Computed properties of Hf8NiCu3 (P4/mmm)

The starting structure is a guess, made by putting other elements into another crystal's structure, and relaxing or resizing it with learned potentials.

r2SCAN: meta-GGA DFT (VASP), gave the structure
HSE06: hybrid DFT (VASP), at the r2SCAN geometry
PBEsol: plane-wave DFT (VASP), relaxed for itself
PET-OMat-S: machine-learned potential, relaxed for itself

Computing times, on virtual CPUs of a shared Intel Xeon server
Method | k-points | One run
r2SCAN (VASP) | 11×11×2 | not given
r2SCAN (GPAW) | 11×11×2 | 8.3 min on 8 CPUs
PBEsol (VASP) | 11×11×2 | not given
TM (VASP) | 11×11×2 | not given
HSE06 (VASP) | 10×10×2 | not given
PET-OMat-S | n/a | under 1 s on 1 CPU
One run is the wall time to compute the 12-atom cell from scratch, at fixed geometry with those k-points, plus any analysis of its bands, orbitals and charges, which differs between methods. HSE06 (VASP) takes its exact exchange from every second k-point along each axis.

The properties listed below are for a state with no moment on Ni. HSE06 tends to make a metal's bands too wide and its moments too large, so a GGA is often nearer to measurement. The density of states is a broadened average over interpolated bands, and can be 20% or more from the value at the Fermi level itself.

data_Hf8NiCu3
_symmetry_space_group_name_H-M 'P4/mmm'
_symmetry_Int_Tables_number 123
_cell_length_a 3.156
_cell_length_b 3.156
_cell_length_c 21.975
_cell_angle_alpha 90
_cell_angle_beta 90
_cell_angle_gamma 90
loop_
_atom_site_label
_atom_site_fract_x
_atom_site_fract_y
_atom_site_fract_z
Ni1 0 0 0
Cu1 0 0 0.5
Cu2 0.5 0.5 0.2468
Hf1 0 0 0.1678
Hf2 0 0 0.3261
Hf3 0.5 0.5 0.0733
Hf4 0.5 0.5 0.4209

At 0 K, PET-OMat-S finds no imaginary vibration in a supercell of 48 atoms.

Property | r2SCAN | HSE06 | PBEsol | PET-OMat-S
Formation energy (eV/atom) | −0.193 | n/a | −0.203 | −0.202
Volume per atom (Å³) | 18.24 | n/a | 17.82 | 18.52
Bulk modulus (GPa) | n/a | n/a | n/a | 120
Density of states within 0.4 eV of E_F (states/eV per atom) | 0.58 | 0.44 | 0.61 | n/a

It has no band gap in r2SCAN. It has none in HSE06 either.